Relaxed structures: C2/m MnPS3(001) on Fd-3m ZnGa2O4(111)

2 cells of MnPS3(001) on 2 of ZnGa2O4(111), with [1-10] along [1-10]; the film is strained by −2.4% and −2.4% in the plane and +2.6% along its normal. The learned potential PET-MAD placed the film on the substrate, for up to three pairs of terminations. DFT then relaxed up to 6 Å on each side of the interface, with the rest of the substrate held and the rest of the film rigid, and the same atoms of each slab alone.

The interface (32 Ga, 12 Mn, 64 O, 12 P, 36 S and 16 Zn atoms), relaxed in r2SCAN+rVV10:
172
Lattice="-2.9424 5.0964 0 -8.8272 -5.0964 0 0 0 51.2" pbc="T T F"
Ga -5.886 3.393 6.801
Zn -5.973 -3.449 7.501
Zn -2.861 1.744 7.535
O -2.982 -0.127 7.646
O -7.248 2.604 7.663
O -4.54 2.577 7.654
O -7.443 -2.467 7.82
O -8.798 -0.116 7.822
O -10.18 -2.481 7.864
O -5.845 0.022 7.97
O -0.044 -0.025 7.954
Ga -8.789 -3.37 8.812
Ga -7.383 -0.867 8.794
Ga -10.254 -0.83 8.81
Ga -4.491 -0.826 8.997
Ga -5.906 1.618 8.998
Ga -4.317 4.302 9.026
O -2.935 -1.694 9.844
O -8.808 -1.688 9.951
O -7.503 -4.332 10.09
O -5.855 -1.556 10.126
O -7.217 0.804 10.128
O -4.504 0.796 10.105
O -1.366 0.766 10.129
O -2.961 3.531 10.13
Zn -5.932 -3.425 10.756
Zn -2.898 1.725 10.791
Ga -8.792 -5.076 11.332
Ga -5.921 -0.02 11.358
Zn -8.835 -1.703 11.879
Zn -2.934 -1.694 11.938
O -8.827 -3.553 12.608
O -10.433 -0.772 12.608
O -7.222 -0.772 12.608
O -4.548 -0.772 12.608
O -1.337 -0.772 12.608
O -5.885 1.544 12.608
O -5.885 -3.398 12.718
O -2.942 1.699 12.718
Ga -7.356 -4.247 13.755
Ga -5.885 -1.699 13.755
Ga -7.356 0.849 13.755
Ga -4.414 0.849 13.755
Ga -1.471 0.849 13.755
Ga -2.942 3.398 13.755
O -5.885 0 14.791
O 0 0 14.791
O -7.222 -2.626 14.901
O -4.548 -2.626 14.901
O -8.827 0.155 14.901
O -2.942 0.155 14.901
O -4.279 2.471 14.901
O -1.606 2.471 14.901
Zn -8.827 -1.699 15.556
Zn -2.942 -1.699 15.556
Ga -5.885 -3.398 16.157
Ga -2.942 1.699 16.157
Zn -5.885 0 16.758
Zn 0 0 16.758
O -7.222 -4.169 17.413
O -5.885 -1.854 17.413
O -7.49 0.927 17.413
O -4.279 0.927 17.413
O -1.605 0.927 17.413
O -2.942 3.243 17.413
O -8.827 -1.699 17.523
O -2.942 -1.699 17.523
Ga -7.356 -2.548 18.559
Ga -4.414 -2.548 18.559
Ga -8.827 0 18.559
Ga -2.942 0 18.559
Ga -4.414 2.548 18.559
Ga -1.471 2.548 18.559
O -5.885 -3.398 19.596
O -2.942 1.699 19.596
O -8.827 -3.243 19.706
O -10.164 -0.927 19.706
O -7.49 -0.927 19.706
O -4.279 -0.927 19.706
O -1.605 -0.927 19.706
O -5.885 1.854 19.706
Zn -8.821 -5.093 20.437
Zn -5.892 -0.004 20.367
Ga -8.865 -1.72 20.984
Ga -2.91 -1.679 20.953
Zn -5.932 -3.425 21.523
Zn -2.901 1.722 21.553
O -7.478 -2.477 22.209
O -4.321 -2.493 22.202
O -8.827 -0.142 22.207
O -2.958 -0.144 22.204
O -4.546 2.607 22.203
O -10.157 -2.467 22.25
O -5.892 -0.006 22.421
O -2.956 5.085 22.389
Ga -7.439 -0.895 23.299
Ga -4.353 -0.874 23.31
Ga -5.877 1.764 23.307
Ga -8.854 -3.423 23.513
Ga -10.334 -0.862 23.518
Ga -4.394 4.256 23.519
O -8.786 -1.676 24.4
O -2.988 -1.725 24.36
O -7.478 -4.317 24.508
O -1.379 0.764 24.531
O -2.971 3.516 24.54
O -5.868 -1.553 24.617
O -7.223 0.799 24.602
O -4.547 0.775 24.606
Zn -5.944 -3.431 24.774
Zn -2.889 1.724 24.777
Ga -5.891 0.006 25.539
S -8.968 -1.74 27.606
S -0.153 -0.049 27.625
S -6.025 -3.429 27.72
S -3.083 -1.734 27.72
S -3.112 1.669 27.715
S -6.038 -0.047 27.851
P -7.086 -1.804 28.248
P -4.064 3.393 28.223
Mn -9.998 -0.083 29.306
Mn -1.115 1.639 29.295
Mn -3.959 -0.026 29.421
Mn -7.031 1.769 29.433
P -4.047 3.363 30.444
P -7.032 -1.722 30.468
S -7.987 -3.421 30.984
S -5.088 -1.689 31.034
S -8.014 -0.036 30.977
S -2.05 -0.043 31.034
S -5.033 1.682 31
S -2.103 3.339 30.987
S -7.027 -1.755 34.287
S -9.969 0.029 34.279
S -4.084 0.029 34.279
S -6.953 1.685 34.279
S -1.068 1.685 34.279
S -4.084 3.341 34.287
P -7.984 -3.413 34.812
P -5.042 1.683 34.812
Mn -5.037 -1.714 35.938
Mn -7.986 -0.011 35.938
Mn -2.102 -0.011 35.938
Mn -2.094 3.382 35.938
P -7.981 -3.409 37.064
P -5.039 1.688 37.064
S -6.07 -3.411 37.597
S -8.939 -1.755 37.597
S -3.054 -1.755 37.597
S -5.996 0.029 37.589
S -0.112 0.029 37.589
S -3.128 1.686 37.597
S -5.055 -1.651 40.945
S -7.923 0.004 40.945
S -2.038 0.004 40.945
S -2.112 3.445 40.945
S -7.997 -3.436 40.953
S -5.054 1.661 40.953
P -6.012 0.003 41.478
P -0.127 0.003 41.478
Mn -6.007 -3.395 42.604
Mn -8.957 -1.692 42.604
Mn -3.072 -1.692 42.604
Mn -3.064 1.702 42.604
P -6.009 0.007 43.729
P -0.124 0.007 43.729
S -6.967 -1.651 44.255
S -9.983 0.005 44.263
S -4.098 0.005 44.263
S -6.966 1.661 44.263
S -1.082 1.661 44.263
S -4.024 3.445 44.255

The strained slab of C2/m MnPS3(001) alone (12 Mn, 12 P and 36 S atoms), relaxed in r2SCAN+rVV10:
60
Lattice="-2.9424 5.0964 0 -8.8272 -5.0964 0 0 0 30.24" pbc="T T F"
S -6.045 -3.416 6.817
S -8.961 -1.733 6.818
S -3.075 -1.734 6.817
S -6.044 -0.049 6.819
S -0.159 -0.049 6.819
S -3.103 1.68 6.817
P -7.017 -1.733 7.362
P -4.074 3.364 7.362
Mn -9.957 -0.036 8.464
Mn -4.072 -0.037 8.464
Mn -7.02 1.665 8.464
Mn -1.135 1.665 8.464
P -7.016 -1.732 9.574
P -4.073 3.365 9.573
S -7.991 -3.419 10.108
S -5.07 -1.733 10.116
S -7.99 -0.048 10.116
S -2.105 -0.048 10.116
S -5.047 1.677 10.108
S -2.128 3.363 10.115
S -7.031 -1.758 13.469
S -9.973 0.026 13.461
S -4.089 0.026 13.461
S -6.957 1.682 13.461
S -1.072 1.682 13.461
S -4.088 3.339 13.469
P -7.988 -3.416 13.994
P -5.046 1.68 13.994
Mn -5.041 -1.717 15.12
Mn -7.991 -0.014 15.12
Mn -2.106 -0.014 15.12
Mn -2.098 3.379 15.12
P -7.986 -3.411 16.246
P -5.043 1.685 16.246
S -6.074 -3.413 16.779
S -8.943 -1.757 16.779
S -3.058 -1.757 16.779
S -6.001 0.027 16.771
S -0.116 0.027 16.771
S -3.132 1.683 16.779
S -8.001 -3.438 20.134
S -5.059 -1.654 20.126
S -7.927 0.002 20.126
S -2.042 0.002 20.126
S -5.059 1.658 20.134
S -2.116 3.442 20.126
P -6.016 0 20.66
P -0.131 0 20.66
Mn -6.011 -3.397 21.785
Mn -8.961 -1.694 21.785
Mn -3.076 -1.694 21.785
Mn -3.068 1.699 21.785
P -6.013 0.005 22.911
P -0.129 0.005 22.911
S -6.971 -1.654 23.436
S -9.987 0.003 23.444
S -4.102 0.003 23.444
S -6.971 1.659 23.444
S -1.086 1.659 23.444
S -4.028 3.443 23.436
